Relaxed structures from a DFT study of these cases:
- Ge in place of one Ni atom in the top plane of the Ni-terminated δ-Ni2Si(100) surface; axes b < a < c
- Ge in place of one Ni atom 0.7 Å below the Ni-terminated δ-Ni2Si(100) surface; axes b < a < c
- Ge in place of one Ni atom 3.8 Å below the Ni-terminated δ-Ni2Si(100) surface; axes b < a < c
- Ge in place of one Ni atom 4.4 Å below the Ni-terminated δ-Ni2Si(100) surface; axes b < a < c

They can include metastable forms, forms that only their symmetry keeps from distorting, and reference structures, such as a clean host or a free molecule. Many lattices were held, and may come from another functional. Learned potentials proposed many of the starting structures, and made any amorphous part.

A slab (1 Ge, 39 Ni and 20 Si atoms), relaxed in rev-vdW-DF2 with the first 24 atoms held:
60
Lattice="7.9554 0 0 -3.4654 6.5672 0 0 0 25.6" pbc="T T F"
Ni 0.833 1.489 5.5
Ni -0.9 4.773 5.5
Ni 3.056 2.662 6.145
Ni 1.323 5.945 6.145
Si 6.811 0.446 6.372
Si 5.078 3.729 6.372
Si 2.833 0.446 6.732
Si 1.101 3.729 6.732
Ni -0.922 2.662 6.958
Ni -2.655 5.945 6.958
Ni 4.811 1.489 7.603
Ni 3.078 4.773 7.603
Ni 1.412 1.794 8.006
Ni -0.321 5.078 8.006
Ni 7.145 0.622 8.652
Ni 5.412 3.905 8.652
Si 3.39 2.838 8.878
Si 1.657 6.122 8.878
Si -0.588 2.838 9.238
Si -2.321 6.122 9.238
Ni 3.167 0.622 9.464
Ni 1.434 3.905 9.464
Ni 5.39 1.794 10.109
Ni 3.657 5.078 10.109
Ni 0.821 1.482 10.53
Ni -0.912 4.766 10.53
Ni 3.056 2.657 11.143
Ni 1.319 5.948 11.143
Si 6.81 0.447 11.392
Si 5.079 3.728 11.392
Si 2.824 0.441 11.743
Si 1.092 3.725 11.739
Ni -0.917 2.665 12.015
Ni -2.655 5.946 12.017
Ni 4.803 1.485 12.601
Ni 3.06 4.763 12.577
Ni 1.405 1.793 13.029
Ni -0.326 5.074 13.029
Ni 7.149 0.638 13.665
Ni 5.428 3.9 13.666
Si 3.394 2.849 13.891
Si 1.668 6.12 13.891
Si -0.609 2.827 14.324
Si -2.336 6.114 14.313
Ni 3.157 0.617 14.424
Ni 1.415 3.896 14.478
Ni 3.628 5.063 15.001
Ni 5.357 1.777 15.102
Ni 0.887 1.543 15.572
Ni -0.824 4.787 15.573
Ni 3.08 2.607 16.144
Ni 1.292 5.997 16.145
Si 6.817 0.396 16.502
Si 5.041 3.762 16.5
Si 2.775 0.415 16.698
Ni -0.965 2.64 16.813
Si 1.103 3.731 16.799
Ni -2.657 5.944 16.764
Ni 3.076 4.771 17.348
Ge 4.829 1.5 17.851

A slab (1 Ge, 39 Ni and 20 Si atoms), relaxed in rev-vdW-DF2 with the first 24 atoms held:
60
Lattice="7.9554 0 0 -3.4654 6.5672 0 0 0 25.6" pbc="T T F"
Ni 0.833 1.489 5.5
Ni -0.9 4.773 5.5
Ni 3.056 2.662 6.145
Ni 1.323 5.945 6.145
Si 6.811 0.446 6.372
Si 5.078 3.729 6.372
Si 2.833 0.446 6.732
Si 1.101 3.729 6.732
Ni -0.922 2.662 6.958
Ni -2.655 5.945 6.958
Ni 4.811 1.489 7.603
Ni 3.078 4.773 7.603
Ni 1.412 1.794 8.006
Ni -0.321 5.078 8.006
Ni 7.145 0.622 8.652
Ni 5.412 3.905 8.652
Si 3.39 2.838 8.878
Si 1.657 6.122 8.878
Si -0.588 2.838 9.238
Si -2.321 6.122 9.238
Ni 3.167 0.622 9.464
Ni 1.434 3.905 9.464
Ni 5.39 1.794 10.109
Ni 3.657 5.078 10.109
Ni 0.837 1.507 10.532
Ni -0.883 4.765 10.532
Ni 3.066 2.667 11.146
Ni 1.333 5.951 11.146
Si 6.816 0.462 11.368
Si 5.095 3.724 11.368
Si 2.841 0.449 11.752
Si 1.111 3.735 11.75
Ni -2.643 5.952 11.926
Ni -0.896 2.675 12.031
Ni 4.802 1.484 12.59
Ni 3.086 4.777 12.59
Ni 1.431 1.813 13.06
Ni -0.295 5.083 13.06
Ni 7.164 0.65 13.622
Ni 5.447 3.905 13.621
Si 3.427 2.86 13.922
Si 1.696 6.141 13.922
Si -2.307 6.128 14.163
Si -0.564 2.851 14.361
Ni 3.159 0.617 14.514
Ni 1.447 3.912 14.496
Ni 5.388 1.794 15.013
Ni 3.732 5.117 15.043
Ni 0.866 1.306 15.645
Ni -1.031 4.902 15.645
Ni 2.998 2.68 16.147
Ni 1.305 5.886 16.148
Si 6.745 0.439 16.607
Si 5.037 3.679 16.608
Ni -0.893 2.677 16.712
Si 2.894 0.477 16.833
Si 1.119 3.738 16.84
Ni 4.836 1.502 17.383
Ni 3.209 4.841 17.426
Ge -2.597 5.976 17.78

A slab (1 Ge, 39 Ni and 20 Si atoms), relaxed in rev-vdW-DF2 with the first 24 atoms held:
60
Lattice="7.9554 0 0 -3.4654 6.5672 0 0 0 25.6" pbc="T T F"
Ni 0.833 1.489 5.5
Ni -0.9 4.773 5.5
Ni 3.056 2.662 6.145
Ni 1.323 5.945 6.145
Si 6.811 0.446 6.372
Si 5.078 3.729 6.372
Si 2.833 0.446 6.732
Si 1.101 3.729 6.732
Ni -0.922 2.662 6.958
Ni -2.655 5.945 6.958
Ni 4.811 1.489 7.603
Ni 3.078 4.773 7.603
Ni 1.412 1.794 8.006
Ni -0.321 5.078 8.006
Ni 7.145 0.622 8.652
Ni 5.412 3.905 8.652
Si 3.39 2.838 8.878
Si 1.657 6.122 8.878
Si -0.588 2.838 9.238
Si -2.321 6.122 9.238
Ni 3.167 0.622 9.464
Ni 1.434 3.905 9.464
Ni 5.39 1.794 10.109
Ni 3.657 5.078 10.109
Ni 0.869 1.509 10.502
Ni -0.931 4.756 10.535
Ni 3.078 2.674 11.156
Ni 1.312 5.94 11.151
Si 6.823 0.452 11.291
Si 5.093 3.738 11.55
Si 2.831 0.438 11.746
Si 1.093 3.733 11.747
Ni -0.909 2.651 11.967
Ni -2.657 5.963 11.967
Ni 4.807 1.503 12.581
Ni 3.087 4.763 12.582
Ni 1.39 1.783 13.009
Ni -0.431 5.021 13.025
Ni 7.151 0.627 13.511
Si 3.405 2.847 13.797
Si 1.607 6.097 13.848
Si -0.645 2.822 14.25
Si -2.368 6.086 14.25
Ni 3.128 0.621 14.436
Ni 1.411 3.875 14.436
Ni 5.486 1.571 15.022
Ni 3.525 5.288 15.022
Ni -0.742 4.857 15.478
Ni 0.745 1.443 15.595
Ge 5.118 3.752 15.67
Ni 2.984 2.626 16.05
Ni 1.33 5.95 16.161
Si 2.8 0.436 16.791
Si 1.073 3.709 16.791
Si 6.783 0.432 16.871
Ni -1.036 2.767 16.9
Ni -2.633 5.793 16.901
Ni 4.759 1.569 17.42
Ni 3.114 4.686 17.42
Si 5.062 3.721 18.164

A slab (1 Ge, 39 Ni and 20 Si atoms), relaxed in rev-vdW-DF2 with the first 24 atoms held:
60
Lattice="7.9554 0 0 -3.4654 6.5672 0 0 0 25.6" pbc="T T F"
Ni 0.833 1.489 5.5
Ni -0.9 4.773 5.5
Ni 3.056 2.662 6.145
Ni 1.323 5.945 6.145
Si 6.811 0.446 6.372
Si 5.078 3.729 6.372
Si 2.833 0.446 6.732
Si 1.101 3.729 6.732
Ni -0.922 2.662 6.958
Ni -2.655 5.945 6.958
Ni 4.811 1.489 7.603
Ni 3.078 4.773 7.603
Ni 1.412 1.794 8.006
Ni -0.321 5.078 8.006
Ni 7.145 0.622 8.652
Ni 5.412 3.905 8.652
Si 3.39 2.838 8.878
Si 1.657 6.122 8.878
Si -0.588 2.838 9.238
Si -2.321 6.122 9.238
Ni 3.167 0.622 9.464
Ni 1.434 3.905 9.464
Ni 5.39 1.794 10.109
Ni 3.657 5.078 10.109
Ni 0.783 1.463 10.551
Ni -0.927 4.758 10.582
Ni 3.065 2.668 11.113
Ni 1.296 5.933 11.129
Si 6.777 0.428 11.399
Si 5.048 3.713 11.426
Si 2.796 0.502 11.714
Si 1.125 3.668 11.715
Ni -0.935 2.655 12.1
Ni -2.668 5.94 12.1
Ni 4.755 1.443 12.625
Ni 3.007 4.755 12.625
Ni 1.366 1.771 13.043
Ge -0.585 4.941 13.148
Ni 7.113 0.608 13.654
Ni 5.311 3.854 13.722
Si 3.284 2.784 13.957
Si 1.717 6.156 14.058
Ni 3.045 0.481 14.438
Ni 1.248 3.888 14.436
Si -0.787 2.666 14.536
Si -2.577 6.06 14.535
Ni 5.184 1.712 15.122
Ni 3.472 4.959 15.121
Ni 0.863 1.509 15.61
Ni -0.985 4.731 15.671
Ni 2.963 2.616 16.181
Ni 1.182 5.875 16.232
Si 2.706 0.406 16.83
Si 0.993 3.652 16.829
Ni -2.827 5.914 16.85
Ni -1.049 2.544 16.85
Si 4.918 3.649 16.963
Si 6.57 0.323 17.109
Ni 4.646 1.435 17.536
Ni 2.936 4.674 17.535
